Crystal record: FrGaS2 (C2/c)

The starting structure is a guess, made by putting other elements into another crystal's structure, with its cell estimated from like compounds, by learned potentials and a fit to DFT's volumes.

How was it computed?
Structure relaxed by r2SCAN in our DFT code. Relaxed separately: the hybrid HSE06 (VASP), PBEsol (our DFT code) and the machine-learned potential PET-MAD-S 1.6+D3(BJ).

Computing times, on virtual CPUs of a shared AMD EPYC server
Method | k-points | One run
r2SCAN (our DFT code) | 4×4×4 | 66 s on 1 CPU
PBEsol (our DFT code) | 4×4×4 | 47 s on 1 CPU
r2SCAN+rVV10 (our DFT code) | 4×4×4 | 32 s on 1 CPU
MS1 (VASP) | 4×4×4 | not given
DD-PBE0 (VASP) | 2×2×3 | not given
HSE06 (VASP) | 3×3×3 | not given
PET-MAD-S 1.6+D3(BJ) | n/a | under 1 s on 1 CPU
One run is the wall time to compute the 8-atom cell from scratch, at fixed geometry with those k-points, plus any analysis of its bands, orbitals and charges, which differs between methods. One run of DD-PBE0 (VASP) leaves out the run for its permittivity. Semilocal runs correct the energies, forces and stresses of HSE06 (VASP) for a coarse k-mesh, and a single run's time leaves them out.

The formation energy's elemental references include the S8 molecule. The HSE06 k-mesh is coarse, which can put its gap about 0.05 eV off.

Where are the atoms?
The crystal is monoclinic (C2/c). Its primitive cell in POSCAR format:
FrGaS2
1.0
3.7925 -6.3001 0.0052
3.7925 6.3001 0.0052
-2.3035 0 5.4823
S Ga Fr
4 2 2
Direct
0.7736 0.5789 0.5911
0.2264 0.4211 0.4089
0.4211 0.2264 0.9089
0.5789 0.7736 0.0911
0.4973 0.5027 0.75
0.5027 0.4973 0.25
0.855 0.145 0.75
0.145 0.855 0.25

What does the calculation predict?
Property | r2SCAN | HSE06 | PBEsol | PET-MAD-S 1.6+D3(BJ)
Band gap (eV) | 3.51 | 4.00 | 2.92 | n/a
Formation energy (eV/atom) | −1.244 | −1.137 | −1.054 | −1.278
Volume per atom (Å³) | 32.77 | 33.43 | 31.26 | 32.21
Mean static permittivity | 7.7 | n/a | 8.8 | n/a
Bulk modulus (GPa) | n/a | n/a | 16 | 19
Harmonic-mean electron mass (m_e) | 0.287 | 0.281 | 0.264 | n/a
Harmonic-mean hole mass (m_e) | 2.43 | 2.42 | 2.32 | n/a

In r2SCAN the gap is nearly direct; the valence edge is mainly S p; the conduction edge is mainly Fr s and S s.

What is known of its stability?
At 0 K, r2SCAN finds no imaginary vibration at the zone centre.